Relaxed structures from a DFT study of these cases:
- bis(ethylcyclopentadienyl)ruthenium adsorbed on a full inhibitor layer of (dimethylamino)trimethylsilane (bound by SiMe3(NMe2) + H* → SiC3H9* + C2H7N; 2.8 per nm²) on Cu2O(100) with 5.6 bridging OH per nm² (a model of copper's native oxide)
- the reaction Ru(EtCp)2 → C14H17Ru* + H* (by C-H scission, and then H2O leaves to the gas; Ru(EtCp)2 = bis(ethylcyclopentadienyl)ruthenium) at a full inhibitor layer of (dimethylamino)trimethylsilane (bound by SiMe3(NMe2) + H* → SiC3H9* + C2H7N; 2.8 per nm²) on Cu2O(100) with 5.6 bridging OH per nm² (a model of copper's native oxide)
- the reaction O-[C3H9Si]* + Ru(EtCp)2 → O-Ru(EtCp)* + [C3H9Si]EtCp (Ru(EtCp)2 = bis(ethylcyclopentadienyl)ruthenium) at a full inhibitor layer of (dimethylamino)trimethylsilane (bound by SiMe3(NMe2) + H* → SiC3H9* + C2H7N; 2.8 per nm²) on Cu2O(100) with 5.6 bridging OH per nm² (a model of copper's native oxide)
- bis(ethylcyclopentadienyl)ruthenium adsorbed on a full inhibitor layer of (dimethylamino)trimethylsilane (bound by SiMe3(NMe2) + H* → SiC3H9* + C2H7N; 2.8 per nm²), less one molecule per cell, on Cu2O(100) with 5.6 bridging OH per nm² (a model of copper's native oxide)
- the reaction Ru(EtCp)2 → C14H17Ru* + H* (by C-H scission, and then H2O leaves to the gas; Ru(EtCp)2 = bis(ethylcyclopentadienyl)ruthenium) at a full inhibitor layer of (dimethylamino)trimethylsilane (bound by SiMe3(NMe2) + H* → SiC3H9* + C2H7N; 2.8 per nm²), less one molecule per cell, on Cu2O(100) with 5.6 bridging OH per nm² (a model of copper's native oxide)
- the reaction O-[C3H9Si]* + Ru(EtCp)2 → O-Ru(EtCp)* + [C3H9Si]EtCp (Ru(EtCp)2 = bis(ethylcyclopentadienyl)ruthenium) at a full inhibitor layer of (dimethylamino)trimethylsilane (bound by SiMe3(NMe2) + H* → SiC3H9* + C2H7N; 2.8 per nm²), less one molecule per cell, on Cu2O(100) with 5.6 bridging OH per nm² (a model of copper's native oxide)

They can include metastable forms and reference structures, such as a clean host or a free molecule. Learned potentials proposed many of the starting structures, and made any amorphous part.

A slab (C26Cu64H66O40RuSi4), relaxed in r2SCAN+rVV10 with the first 56 atoms held:
201
Lattice="11.9648 0 0 0 11.9648 0 0 0 32.5" pbc="T T F"
H 2.984 0.804 6.008
H 8.967 0.816 6.012
H 5.975 3.802 6.002
H 11.955 3.81 6.005
H 2.991 6.791 6.003
H 8.97 6.787 6
H 5.982 9.79 6.003
H 11.963 9.783 6.015
O 5.976 2.989 6.521
O 11.957 2.994 6.521
O 2.989 5.976 6.522
O 8.971 5.975 6.521
O 5.98 8.975 6.521
O 11.962 8.967 6.53
O 2.984 11.954 6.526
O 8.966 11.963 6.525
Cu 1.565 0.014 7.71
Cu 4.402 0.014 7.711
Cu 7.549 0.019 7.711
Cu 10.384 0.017 7.71
Cu 1.411 3.013 7.706
Cu 4.558 3.011 7.706
Cu 7.394 3.013 7.707
Cu 10.54 3.014 7.707
Cu 1.57 6.001 7.707
Cu 4.406 5.999 7.708
Cu 7.552 5.999 7.706
Cu 10.388 6.001 7.708
Cu 1.416 8.988 7.714
Cu 4.563 8.997 7.707
Cu 7.397 8.995 7.708
Cu 10.542 8.988 7.713
O 5.975 0.001 8.656
O 2.984 2.989 8.651
O 8.967 2.991 8.653
O 5.98 5.982 8.652
O 11.962 5.983 8.652
O 2.992 8.972 8.655
O 8.968 8.971 8.656
O 11.957 11.963 8.655
Cu 2.983 1.487 9.713
Cu 5.978 1.505 9.71
Cu 8.969 1.488 9.714
Cu 11.959 1.503 9.708
Cu 2.985 4.491 9.708
Cu 5.98 4.481 9.716
Cu 8.97 4.493 9.71
Cu 11.96 4.482 9.714
Cu 2.989 7.469 9.715
Cu 5.978 7.486 9.708
Cu 8.969 7.469 9.718
Cu 11.961 7.485 9.71
Cu 2.986 10.476 9.71
Cu 5.977 10.463 9.717
Cu 8.969 10.476 9.71
Cu 11.958 10.46 9.715
O 5.892 2.991 10.786
O 11.893 2.989 10.79
O 2.982 5.977 10.788
O 8.96 5.978 10.792
O 0.054 8.97 10.788
O 6.018 8.97 10.791
O 3.014 11.962 10.791
O 9.004 11.962 10.791
Cu 10.379 2.977 11.842
Cu 1.556 8.984 11.847
Cu 7.528 8.976 11.839
Cu 1.537 0.031 11.884
Cu 10.502 0.01 11.866
Cu 1.4 2.973 11.886
Cu 4.393 2.989 11.851
Cu 7.371 2.983 11.862
Cu 1.488 5.938 11.86
Cu 4.46 6.014 11.882
Cu 7.471 5.987 11.875
Cu 10.458 5.959 11.862
Cu 4.544 8.969 11.883
Cu 10.533 8.972 11.862
Cu 4.507 11.936 11.869
Cu 7.519 11.958 11.877
O 0.035 0.055 12.939
O 2.905 2.967 12.932
O 8.869 2.967 12.905
O 11.959 5.902 12.929
O 5.967 6.025 12.938
O 3.043 8.979 12.931
O 9.026 8.981 12.903
O 6.013 11.934 12.935
Cu 5.837 4.419 13.819
Cu 8.945 4.552 13.833
Cu 9.022 7.394 13.83
Cu 0.103 7.487 13.849
Cu 0.129 10.398 13.799
Cu 9.093 10.558 13.846
Cu 3.056 1.392 13.864
Cu 8.996 1.405 13.865
Cu 5.881 1.542 13.871
Cu 11.742 1.582 13.926
Cu 11.734 4.337 13.873
Cu 2.89 4.557 13.851
Cu 2.913 7.403 13.863
Cu 6.189 7.559 13.919
Cu 6.197 10.373 13.887
Cu 3.103 10.545 13.886
O 0.294 8.951 14.934
O 9.222 -0.001 15.046
O 5.668 2.991 14.979
O 2.761 5.978 15.029
O 8.998 5.974 15.02
O 11.42 2.975 15.091
O 6.451 8.974 15.066
O 3.161 11.959 15.078
H 4.031 0.042 15.497
H 9.849 5.95 15.477
H 3.514 5.962 15.633
H 8.491 11.914 15.675
H 9.557 8.996 16.212
H 2.244 3.324 16.3
H 11.655 11.555 16.466
H 1.79 1.646 16.604
H 8.215 2.511 16.636
Si 5.829 3.168 16.613
H 8.027 4.265 16.617
H 5.289 5.575 16.553
H 11.887 5.579 16.556
Si 0.052 9.11 16.568
H 6.872 11.475 16.637
Si 11.781 3.096 16.704
Si 6.312 9.074 16.711
H 4.01 10.059 16.743
H 1.403 11.167 16.685
H 7.636 6.976 16.8
H 3.976 8.304 16.799
C 1.616 2.678 16.923
H 1.588 7.183 16.905
C 7.629 3.339 17.042
H 3.852 4.597 16.981
C 10.257 8.641 16.976
C 0.388 10.891 16.985
H 10.232 1.191 17.113
C 4.927 4.716 17.127
H 10.138 7.558 17.059
H 5.506 0.764 17.206
C 11.407 4.853 17.221
H 10.325 5.02 17.221
C 4.51 9.184 17.168
H 8.271 10.535 17.198
H 3.982 1.662 17.275
C 7.187 10.634 17.265
C 5.051 1.715 17.484
C 7.077 7.575 17.524
C 1.199 7.996 17.524
C 10.744 1.927 17.736
H 2.052 8.551 17.913
H 9.955 9.067 17.938
H 1.945 2.767 17.963
H 6.321 6.935 17.979
H 7.788 3.364 18.125
H 0.288 11.07 18.06
H 5.083 4.928 18.188
H 11.761 5.065 18.234
H 9.989 2.471 18.302
H 7.773 7.873 18.311
H 4.379 9.219 18.255
H 6.937 10.891 18.298
H 11.372 1.381 18.442
H 0.687 7.545 18.378
H 5.174 1.82 18.566
H 2.274 4.883 18.626
H 4.055 6.86 19.043
C 2.364 5.474 19.522
C 3.309 6.52 19.746
H 6.032 3.777 20.079
H 2.957 9.7 20.199
H 7.624 5.561 20.348
H 6.324 6.743 20.463
H 3.947 2.132 20.558
C 1.539 5.373 20.684
H 0.728 4.676 20.83
C 5.42 3.773 20.968
C 7.157 6.295 21.008
C 3.082 7.075 21.044
C 4.32 2.897 21.222
Ru 3.606 4.957 21.236
H 7.897 7.071 21.211
H 4.789 8.323 21.255
C 3.022 9.567 21.281
C 1.983 6.357 21.621
C 3.761 8.27 21.627
H 2.002 9.547 21.671
H 3.532 10.435 21.702
C 5.59 4.633 22.102
C 6.664 5.657 22.3
C 3.803 3.205 22.517
H 1.563 6.537 22.599
H 3.826 8.16 22.713
H 7.509 5.186 22.819
H 2.97 2.718 23
H 6.286 6.429 22.977
C 4.585 4.272 23.056
H 4.448 4.734 24.022

A slab (C26Cu64H66O40RuSi4), relaxed in r2SCAN+rVV10 with the first 56 atoms held:
201
Lattice="11.9648 0 0 0 11.9648 0 0 0 32.5" pbc="T T F"
H 2.984 0.804 6.008
H 8.967 0.816 6.012
H 5.975 3.802 6.002
H 11.955 3.81 6.005
H 2.991 6.791 6.003
H 8.97 6.787 6
H 5.982 9.79 6.003
H 11.963 9.783 6.015
O 5.976 2.989 6.521
O 11.957 2.994 6.521
O 2.989 5.976 6.522
O 8.971 5.975 6.521
O 5.98 8.975 6.521
O 11.962 8.967 6.53
O 2.984 11.954 6.526
O 8.966 11.963 6.525
Cu 1.565 0.014 7.71
Cu 4.402 0.014 7.711
Cu 7.549 0.019 7.711
Cu 10.384 0.017 7.71
Cu 1.411 3.013 7.706
Cu 4.558 3.011 7.706
Cu 7.394 3.013 7.707
Cu 10.54 3.014 7.707
Cu 1.57 6.001 7.707
Cu 4.406 5.999 7.708
Cu 7.552 5.999 7.706
Cu 10.388 6.001 7.708
Cu 1.416 8.988 7.714
Cu 4.563 8.997 7.707
Cu 7.397 8.995 7.708
Cu 10.542 8.988 7.713
O 5.975 0.001 8.656
O 2.984 2.989 8.651
O 8.967 2.991 8.653
O 5.98 5.982 8.652
O 11.962 5.983 8.652
O 2.992 8.972 8.655
O 8.968 8.971 8.656
O 11.957 11.963 8.655
Cu 2.983 1.487 9.713
Cu 5.978 1.505 9.71
Cu 8.969 1.488 9.714
Cu 11.959 1.503 9.708
Cu 2.985 4.491 9.708
Cu 5.98 4.481 9.716
Cu 8.97 4.493 9.71
Cu 11.96 4.482 9.714
Cu 2.989 7.469 9.715
Cu 5.978 7.486 9.708
Cu 8.969 7.469 9.718
Cu 11.961 7.485 9.71
Cu 2.986 10.476 9.71
Cu 5.977 10.463 9.717
Cu 8.969 10.476 9.71
Cu 11.958 10.46 9.715
O 5.903 2.991 10.784
O 11.898 2.989 10.789
O 3.02 5.979 10.789
O 8.931 5.977 10.792
O 0.062 8.969 10.786
O 6.035 8.971 10.794
O 2.965 11.963 10.79
O 9.01 11.961 10.794
Cu 4.399 3.007 11.838
Cu 10.388 2.963 11.84
Cu 10.436 5.947 11.849
Cu 1.565 8.976 11.844
Cu 7.548 8.974 11.846
Cu 1.491 0.043 11.892
Cu 10.496 0.01 11.89
Cu 1.406 3.014 11.878
Cu 7.382 2.951 11.858
Cu 1.522 5.931 11.853
Cu 4.495 6.04 11.892
Cu 7.448 6.004 11.884
Cu 4.557 8.988 11.882
Cu 10.546 8.96 11.862
Cu 4.465 11.917 11.855
Cu 7.511 11.938 11.862
O 8.882 2.915 12.899
O 2.912 3.053 12.918
O 11.961 5.868 12.878
O 3.05 9.006 12.926
O 9.051 8.96 12.914
O 5.985 11.89 12.892
O 0.016 0.063 12.99
O 5.976 6.074 12.99
Cu 2.914 1.47 13.843
Cu 5.83 1.513 13.795
Cu 5.862 4.439 13.83
Cu 8.837 4.507 13.813
Cu 0.122 7.437 13.812
Cu 8.955 7.367 13.829
Cu 0.118 10.375 13.806
Cu 9.013 1.354 13.862
Cu 11.704 4.342 13.867
Cu 3.052 4.629 13.853
Cu 3.048 7.438 13.876
Cu 6.262 10.387 13.905
Cu 9.108 10.53 13.872
Cu 2.945 10.584 13.86
Cu 11.774 1.608 13.973
Cu 6.229 7.621 13.957
O 5.65 2.96 14.915
O 0.297 8.893 14.907
O 2.835 0.052 15.023
O 8.758 5.933 14.987
O 11.448 3.012 15.132
O 3.069 6.029 15.07
O 6.577 9.026 15.107
O 9.109 11.929 15.087
H 9.958 0.015 15.545
H 3.603 0.103 15.606
H 9.514 5.872 15.584
H 3.907 6.014 15.551
H 9.578 9.333 16.339
H 8.252 3.487 16.437
H 3.956 8.411 16.434
H 8.045 1.737 16.521
H 2.133 2.592 16.498
H 2.016 4.354 16.454
H 11.236 5.724 16.541
Si 0.05 8.961 16.542
H 11.83 11.408 16.513
Si 5.868 2.889 16.554
H 3.997 10.158 16.64
H 5.216 0.516 16.685
Si 11.768 3.308 16.728
H 9.888 7.646 16.732
Si 6.288 9.144 16.737
H 7.159 11.477 16.663
H 5.697 5.328 16.774
H 1.306 6.824 16.829
H 1.519 10.944 16.847
C 7.68 2.688 16.919
H 7.399 6.927 16.895
C 10.216 8.667 16.931
C 1.642 3.456 16.956
C 4.441 9.222 16.989
H 3.843 1.567 17.123
C 0.48 10.691 17.067
C 4.921 1.426 17.217
H 4.143 4.555 17.177
H 9.857 4.823 17.244
C 10.946 4.915 17.22
C 5.227 4.48 17.28
C 1.125 7.719 17.43
C 7.117 10.681 17.408
H 10.09 1.645 17.525
C 6.955 7.627 17.609
H 2.101 8.15 17.658
H 8.148 10.477 17.702
H 11.74 1.072 17.791
C 11.098 1.95 17.811
H 7.891 2.712 17.992
H 1.938 3.5 18.008
H 10.021 8.867 17.989
H 4.187 9.108 18.045
H 0.294 10.843 18.133
H 11.267 5.219 18.22
H 6.169 7.102 18.155
H 5.129 1.251 18.276
H 5.469 4.564 18.343
H 7.734 7.898 18.326
H 6.583 11.061 18.283
H 0.662 7.412 18.371
H 11.052 2.301 18.847
H 1.671 1.046 19.011
H 2.456 10.428 19.058
C 2.479 0.637 19.598
C 2.898 11.237 19.618
H 9.894 10.595 19.762
H 11.188 11.796 19.862
H 5.594 9.775 20.025
C 3.335 1.369 20.476
C 4.015 11.111 20.507
C 10.533 11.151 20.45
H 4.126 9.001 20.581
H 3.282 2.428 20.679
H 11.884 9.485 20.708
C 4.786 9.854 20.764
C 4.281 0.453 21.034
H 9.887 11.794 21.051
C 11.347 10.209 21.329
Ru 2.268 11.815 21.619
H 5.06 0.706 21.738
H 10.666 9.623 21.958
H 11.645 1.081 22.193
C 5.381 9.756 22.162
C 0.366 10.913 22.213
H 5.915 8.814 22.291
H 6.088 10.565 22.35
C 0.365 0.336 22.568
H 1.699 9.248 22.895
H 4.595 9.818 22.916
C 1.439 10.296 22.937
C 1.424 0.571 23.496
C 2.087 11.292 23.728
H 1.676 1.518 23.946
H 2.925 11.136 24.389

A slab (C26Cu64H66O40RuSi4), relaxed in r2SCAN+rVV10 with the first 56 atoms held:
201
Lattice="11.9648 0 0 0 11.9648 0 0 0 32.5" pbc="T T F"
H 2.984 0.804 6.008
H 8.967 0.816 6.012
H 5.975 3.802 6.002
H 11.955 3.81 6.005
H 2.991 6.791 6.003
H 8.97 6.787 6
H 5.982 9.79 6.003
H 11.963 9.783 6.015
O 5.976 2.989 6.521
O 11.957 2.994 6.521
O 2.989 5.976 6.522
O 8.971 5.975 6.521
O 5.98 8.975 6.521
O 11.962 8.967 6.53
O 2.984 11.954 6.526
O 8.966 11.963 6.525
Cu 1.565 0.014 7.71
Cu 4.402 0.014 7.711
Cu 7.549 0.019 7.711
Cu 10.384 0.017 7.71
Cu 1.411 3.013 7.706
Cu 4.558 3.011 7.706
Cu 7.394 3.013 7.707
Cu 10.54 3.014 7.707
Cu 1.57 6.001 7.707
Cu 4.406 5.999 7.708
Cu 7.552 5.999 7.706
Cu 10.388 6.001 7.708
Cu 1.416 8.988 7.714
Cu 4.563 8.997 7.707
Cu 7.397 8.995 7.708
Cu 10.542 8.988 7.713
O 5.975 0.001 8.656
O 2.984 2.989 8.651
O 8.967 2.991 8.653
O 5.98 5.982 8.652
O 11.962 5.983 8.652
O 2.992 8.972 8.655
O 8.968 8.971 8.656
O 11.957 11.963 8.655
Cu 2.983 1.487 9.713
Cu 5.978 1.505 9.71
Cu 8.969 1.488 9.714
Cu 11.959 1.503 9.708
Cu 2.985 4.491 9.708
Cu 5.98 4.481 9.716
Cu 8.97 4.493 9.71
Cu 11.96 4.482 9.714
Cu 2.989 7.469 9.715
Cu 5.978 7.486 9.708
Cu 8.969 7.469 9.718
Cu 11.961 7.485 9.71
Cu 2.986 10.476 9.71
Cu 5.977 10.463 9.717
Cu 8.969 10.476 9.71
Cu 11.958 10.46 9.715
O 5.908 2.991 10.791
O 11.872 2.989 10.784
O 2.964 5.976 10.79
O 8.983 5.979 10.793
O 0.068 8.97 10.791
O 6.037 8.97 10.786
O 2.991 11.961 10.791
O 9.001 11.963 10.79
Cu 4.393 2.979 11.836
Cu 10.372 2.995 11.849
Cu 7.555 8.969 11.823
Cu 4.495 0.007 11.857
Cu 7.509 0.036 11.864
Cu 1.38 2.966 11.871
Cu 7.38 3.002 11.881
Cu 7.489 5.945 11.869
Cu 1.476 5.971 11.877
Cu 4.456 5.97 11.868
Cu 10.469 6 11.884
Cu 1.572 8.966 11.852
Cu 4.562 8.955 11.871
Cu 10.557 8.975 11.877
Cu 10.483 11.938 11.882
Cu 1.516 11.962 11.892
O 6.002 0.055 12.921
O 2.89 2.946 12.9
O 8.879 3.012 12.928
O 5.973 5.927 12.913
O 3.068 8.947 12.925
O 9.043 8.985 12.904
O 11.959 5.99 12.969
O 0.014 11.941 12.955
Cu 3.042 1.379 13.847
Cu 2.859 4.527 13.833
Cu 6.169 7.507 13.822
Cu 6.165 10.406 13.791
Cu 3.112 10.54 13.844
Cu 8.984 10.567 13.837
Cu 8.942 1.434 13.865
Cu 11.753 1.539 13.889
Cu 5.817 1.592 13.914
Cu 5.745 4.366 13.855
Cu 11.775 4.386 13.861
Cu 8.995 4.597 13.854
Cu 2.946 7.363 13.852
Cu 9.038 7.418 13.862
Cu 0.195 7.548 13.928
Cu 0.247 10.371 13.881
O 6.414 8.963 14.919
O 9.023 0.01 15.04
O 11.486 2.969 15.017
O 2.756 5.94 15.022
O 5.5 2.99 15.071
O 9.024 6.008 15.058
O 0.508 8.97 15.055
O 3.194 11.946 15.054
H 4.085 0.022 15.427
H 9.863 5.979 15.538
H 3.504 5.883 15.63
H 8.23 11.95 15.59
H 3.765 9.648 16.214
H 2.235 3.427 16.291
H 9.868 9.85 16.355
H 8.12 2.508 16.475
H 8.007 4.267 16.521
Si 6.134 9.015 16.547
H 1.933 1.713 16.59
Si 11.797 3.007 16.646
H 5.218 5.65 16.56
H 3.886 7.946 16.624
H 6.415 11.477 16.577
H 0.497 11.612 16.605
Si 5.773 3.229 16.686
H 11.758 5.49 16.668
H 7.158 6.762 16.726
H 9.956 8.118 16.689
Si 0.242 9.149 16.685
H 10.494 0.897 16.858
C 1.656 2.725 16.9
C 4.298 8.933 16.85
C 7.609 3.347 16.961
H 1.521 7.032 16.97
C 10.365 9.093 16.971
H 2 10.851 17.107
H 3.848 4.699 17.219
C 4.936 4.813 17.209
C 6.789 10.646 17.186
H 7.882 10.659 17.174
C 0.915 10.804 17.21
H 4.142 1.427 17.252
C 11.3 4.698 17.269
H 10.211 4.81 17.252
C 7.027 7.618 17.393
C 10.803 1.698 17.536
C 1.087 7.778 17.641
C 5.042 1.845 17.709
H 8.025 7.933 17.701
H 5.751 1.04 17.893
H 1.953 2.85 17.946
H 4.049 9.166 17.889
H 9.901 2.124 17.976
H 7.874 3.33 18.021
H 10.106 9.277 18.018
H 5.243 5.078 18.226
H 6.47 10.829 18.216
H 11.39 1.249 18.341
H 11.626 4.849 18.302
H 0.385 7.268 18.304
H 6.487 7.282 18.283
H 1.894 8.174 18.26
H 0.659 11.003 18.256
H 4.742 2.246 18.683
H 4.156 7 18.934
H 7.579 5.468 19.026
H 10.077 6.802 19.555
H 5.669 9.129 19.803
H 3.266 9.955 19.87
C 4.107 6.85 20.001
C 7.441 5.328 20.087
H 8.037 8.131 20.099
H 6.519 3.289 20.219
H 3.137 4.84 20.174
H 10.524 8.297 20.384
H 4.409 11.19 20.409
C 10.004 7.344 20.501
C 3.993 10.207 20.644
C 6.886 4.173 20.718
C 3.561 5.707 20.658
C 5.094 9.147 20.735
C 8.538 7.559 20.885
C 4.547 7.782 20.994
C 7.823 6.264 21.101
Ru 5.665 5.918 21.217
H 10.528 6.762 21.261
H 5.801 9.414 21.526
H 3.451 10.284 21.589
H 8.472 8.158 21.798
C 6.921 4.385 22.13
C 3.656 5.925 22.066
C 4.262 7.202 22.272
C 7.502 5.668 22.363
H 3.322 5.249 22.837
H 6.581 3.694 22.885
H 4.464 7.661 23.228
H 7.679 6.119 23.328

A slab (C12Cu64H48O40Si4), relaxed in r2SCAN+rVV10 with the first 56 atoms held:
168
Lattice="11.9648 0 0 0 11.9648 0 0 0 25" pbc="T T F"
H 2.984 0.804 6.008
H 8.967 0.816 6.012
H 5.975 3.802 6.002
H 11.955 3.81 6.005
H 2.991 6.791 6.003
H 8.97 6.787 6
H 5.982 9.79 6.003
H 11.963 9.783 6.015
O 5.976 2.989 6.521
O 11.957 2.994 6.521
O 2.989 5.976 6.522
O 8.971 5.975 6.521
O 5.98 8.975 6.521
O 11.962 8.967 6.53
O 2.984 11.954 6.526
O 8.966 11.963 6.525
Cu 1.565 0.014 7.71
Cu 4.402 0.014 7.711
Cu 7.549 0.019 7.712
Cu 10.384 0.017 7.71
Cu 1.411 3.013 7.706
Cu 4.558 3.011 7.706
Cu 7.394 3.013 7.707
Cu 10.54 3.014 7.707
Cu 1.57 6.001 7.707
Cu 4.406 5.999 7.708
Cu 7.552 5.999 7.706
Cu 10.388 6.001 7.708
Cu 1.416 8.988 7.714
Cu 4.563 8.997 7.707
Cu 7.397 8.995 7.708
Cu 10.542 8.988 7.713
O 5.975 0.001 8.656
O 2.984 2.989 8.651
O 8.967 2.991 8.653
O 5.98 5.982 8.652
O 11.962 5.983 8.652
O 2.992 8.972 8.655
O 8.968 8.971 8.656
O 11.957 11.963 8.655
Cu 2.983 1.487 9.713
Cu 5.978 1.505 9.71
Cu 8.969 1.488 9.714
Cu 11.959 1.503 9.708
Cu 2.985 4.491 9.708
Cu 5.98 4.481 9.716
Cu 8.97 4.493 9.71
Cu 11.96 4.482 9.714
Cu 2.989 7.469 9.715
Cu 5.978 7.486 9.708
Cu 8.969 7.469 9.718
Cu 11.961 7.485 9.71
Cu 2.986 10.476 9.71
Cu 5.977 10.463 9.717
Cu 8.969 10.476 9.71
Cu 11.958 10.46 9.715
O 5.906 2.991 10.791
O 11.885 2.989 10.785
O 2.958 5.976 10.788
O 8.984 5.979 10.792
O 0.061 8.97 10.791
O 6.038 8.97 10.787
O 3.024 11.961 10.792
O 8.97 11.963 10.791
Cu 4.399 2.976 11.848
Cu 10.378 2.993 11.841
Cu 1.569 8.972 11.844
Cu 7.547 8.976 11.837
Cu 1.535 0.002 11.872
Cu 4.516 -0.001 11.879
Cu 7.49 0.025 11.886
Cu 1.394 2.956 11.874
Cu 7.38 3.004 11.878
Cu 1.47 5.967 11.873
Cu 4.451 5.975 11.862
Cu 7.488 5.958 11.862
Cu 10.47 5.998 11.879
Cu 4.564 8.957 11.873
Cu 10.549 8.985 11.877
Cu 10.466 11.944 11.862
O 2.899 2.93 12.914
O 8.883 3.018 12.917
O 5.97 5.946 12.901
O 3.064 8.952 12.92
O 9.038 9.003 12.912
O 0.016 11.948 12.908
O 6.004 0.033 12.974
O 11.956 5.983 12.968
Cu 11.777 4.372 13.849
Cu 2.848 4.521 13.83
Cu 8.999 4.601 13.846
Cu 2.93 7.371 13.846
Cu 6.159 7.502 13.85
Cu 0.238 10.387 13.846
Cu 6.156 10.376 13.842
Cu 8.962 10.585 13.846
Cu 3.075 1.362 13.857
Cu 8.922 1.449 13.869
Cu 11.748 1.529 13.865
Cu 5.849 1.597 13.936
Cu 5.773 4.388 13.852
Cu 9.046 7.43 13.856
Cu 0.18 7.555 13.907
Cu 3.141 10.528 13.862
O 8.985 0.029 15.05
O 11.487 2.949 15.001
O 2.721 5.944 15.004
O 9.042 6.015 15.045
O 6.39 8.932 14.98
O 0.488 8.989 15.021
O 5.559 3.019 15.077
O 3.244 11.932 15.069
H 4.141 0.006 15.427
H 9.882 5.985 15.522
H 8.183 0.006 15.587
H 3.453 5.897 15.63
H 2.254 3.357 16.249
H 3.765 9.598 16.392
H 9.879 9.985 16.381
H 7.993 4.387 16.521
H 5.171 5.685 16.548
H 1.931 1.653 16.576
H 8.165 2.635 16.599
Si 11.813 2.985 16.627
H 11.818 5.462 16.616
H 9.9 8.232 16.582
Si 6.148 8.962 16.616
Si 0.222 9.182 16.648
H 6.383 11.419 16.626
H 0.488 11.638 16.566
Si 5.793 3.284 16.694
H 3.909 7.877 16.716
H 7.233 6.729 16.768
H 10.498 0.885 16.869
C 1.668 2.673 16.872
H 1.48 7.055 16.931
C 10.346 9.166 16.935
C 7.614 3.486 17.01
C 4.322 8.855 16.972
H 1.998 10.875 17.037
H 3.805 4.699 17.161
C 11.35 4.689 17.234
C 4.887 4.844 17.19
H 10.264 4.82 17.221
C 6.791 10.604 17.234
H 7.882 10.641 17.188
C 0.916 10.83 17.163
H 4.189 1.467 17.261
C 7.073 7.57 17.447
C 10.798 1.702 17.531
C 1.045 7.798 17.604
C 5.105 1.871 17.698
H 5.824 1.062 17.815
H 8.056 7.903 17.779
H 9.889 2.143 17.941
H 1.973 2.81 17.914
H 4.114 9.031 18.031
H 10.097 9.283 17.994
H 7.842 3.554 18.078
H 5.15 5.128 18.213
H 1.849 8.186 18.231
H 0.682 11.032 18.213
H 11.685 4.852 18.262
H 6.527 7.205 18.32
H 0.33 7.287 18.252
H 6.496 10.791 18.27
H 11.367 1.273 18.359
H 4.852 2.226 18.701
